Relaxed point defects in Mg2SnGeN4 (Pmn21)

Each is one defect in a periodic cell, named by the atoms that it adds and removes. Nearby atoms may have rearranged, and its site needn't be the most stable one. Unless it was free, the lattice is the bulk crystal's, which may come from another functional.

One interstitial Ne atom (Ge20Mg40N80NeSn20), relaxed in r2SCAN:
161
Lattice="-13.0637 0 0 -6.5318 -5.8556 10.6576 -6.5318 11.7113 5.3288" pbc="T T T"
Ge -9.796 1.949 2.631
Sn -13.06 2.025 2.649
Sn -6.532 2.025 2.649
Ge -3.264 1.951 2.639
Mg -14.701 -0.971 2.663
Mg -11.425 -0.966 2.665
Mg -8.169 -0.966 2.665
Mg -4.893 -0.971 2.663
Mg -14.702 4.887 2.678
Mg -11.424 4.881 2.667
Mg -8.172 4.881 2.667
Mg -4.894 4.887 2.677
N -14.793 1.021 3.235
N -11.329 1.023 3.239
N -8.263 1.024 3.239
N -4.799 1.02 3.235
N -9.798 3.732 3.233
N -3.266 3.736 3.238
N -14.799 6.876 3.248
N -11.336 6.869 3.243
N -8.259 6.869 3.242
N -4.795 6.876 3.248
N -13.063 3.922 3.429
N -6.532 3.922 3.429
Sn -16.33 -2.027 5.309
Sn -9.798 -1.984 5.304
Ge -13.066 -1.944 5.3
Ge -6.529 -1.945 5.3
Mg -14.69 0.966 5.323
Mg -11.439 0.978 5.326
Mg -8.156 0.979 5.325
Mg -4.905 0.966 5.323
Sn -16.33 3.833 5.315
Sn -9.798 3.832 5.307
Ge -13.064 3.905 5.3
Ge -6.532 3.905 5.3
Mg -17.968 6.824 5.338
Mg -14.692 6.824 5.338
Mg -11.439 6.821 5.333
Mg -8.157 6.821 5.332
Sn -16.331 9.688 5.313
Sn -9.798 9.674 5.327
Ge -13.071 9.752 5.307
Ge -6.526 9.752 5.307
N -14.602 -1.023 5.904
N -11.541 -1.005 5.906
N -8.055 -1.005 5.906
N -4.993 -1.022 5.904
N -13.067 2.119 5.891
N -6.528 2.119 5.89
N -18.063 4.832 5.909
N -14.597 4.832 5.908
N -11.529 4.83 5.904
N -8.067 4.831 5.903
N -13.063 7.97 5.909
N -6.532 7.97 5.909
N -18.062 10.687 5.908
N -14.598 10.687 5.907
N -11.533 10.687 5.898
N -8.063 10.687 5.897
N -16.329 1.928 6.078
N -9.797 1.934 6.088
N -16.33 7.791 6.096
N -9.798 7.776 6.102
Ge -16.329 1.941 7.948
Ge -16.33 -3.908 7.963
Sn -13.071 -3.816 7.985
Ge -9.798 -3.818 7.999
Sn -6.525 -3.816 7.985
Mg -17.952 -0.967 7.994
Mg -14.709 -0.967 7.994
Mg -11.434 -0.951 7.996
Mg -8.162 -0.951 7.996
Sn -13.063 2.017 7.965
Ge -9.797 1.952 7.96
Sn -6.532 2.017 7.965
Mg -17.962 4.887 8
Mg -14.696 4.887 7.999
Mg -11.42 4.885 7.991
Mg -8.175 4.885 7.991
Ge -16.328 7.813 7.969
Ge -9.796 7.798 7.972
Sn -19.597 7.878 7.983
Sn -13.06 7.878 7.983
N -16.329 3.729 8.539
N -16.33 -2.123 8.563
N -9.798 -2.059 8.593
N -17.861 1.024 8.566
N -14.797 1.023 8.566
N -11.33 1.03 8.568
N -8.264 1.03 8.569
N -9.797 3.735 8.56
N -17.86 6.882 8.576
N -14.797 6.882 8.576
N -11.331 6.874 8.578
N -8.262 6.874 8.578
N -16.329 9.601 8.559
N -9.797 9.588 8.56
N -19.606 3.911 8.736
N -13.052 3.911 8.736
N -13.069 -1.916 8.76
N -6.527 -1.916 8.76
N -19.595 9.779 8.756
N -13.064 9.779 8.756
Sn -16.331 -2.027 10.641
Ge -19.594 -1.946 10.633
Ge -13.067 -1.946 10.632
Sn -16.33 3.788 10.606
Sn -9.798 3.823 10.635
Ge -19.615 3.885 10.608
Ge -13.045 3.885 10.608
Mg -17.97 -4.889 10.66
Mg -14.69 -4.888 10.66
Mg -11.442 -4.876 10.671
Mg -8.154 -4.876 10.671
Sn -9.799 -2.008 10.668
Mg -17.973 0.959 10.658
Mg -14.686 0.959 10.658
Mg -11.434 0.963 10.656
Mg -8.162 0.963 10.657
Mg -21.221 6.819 10.667
Mg -17.98 6.838 10.659
Mg -14.679 6.838 10.659
Mg -11.437 6.818 10.667
N -19.589 -3.731 11.234
N -13.071 -3.73 11.233
N -18.059 -1.027 11.237
N -14.602 -1.027 11.237
N -11.537 -1.02 11.247
N -8.06 -1.02 11.248
N -19.603 2.103 11.222
N -13.056 2.103 11.222
N -21.136 4.821 11.229
N -18.099 4.794 11.205
N -14.561 4.795 11.205
N -11.523 4.822 11.229
N -19.601 7.983 11.234
N -13.057 7.983 11.234
N -16.33 -3.926 11.417
N -9.798 -3.914 11.425
N -16.33 1.911 11.424
N -9.798 1.926 11.421
N -22.861 7.786 11.42
N -16.33 7.856 11.432
Ne -16.33 5.708 12.412
Ge -22.861 1.948 13.294
Ge -16.33 1.937 13.301
Sn -19.6 2.009 13.297
Sn -13.059 2.008 13.297
Mg -21.244 4.882 13.32
Mg -11.417 4.882 13.319
Mg -18.015 4.861 13.366
Mg -14.645 4.861 13.365
N -22.862 3.732 13.894
N -16.33 3.709 13.919
N -24.395 6.877 13.897
N -21.328 6.877 13.897
N -17.874 6.922 13.922
N -14.785 6.922 13.922
N -19.625 3.901 14.094
N -13.035 3.901 14.094
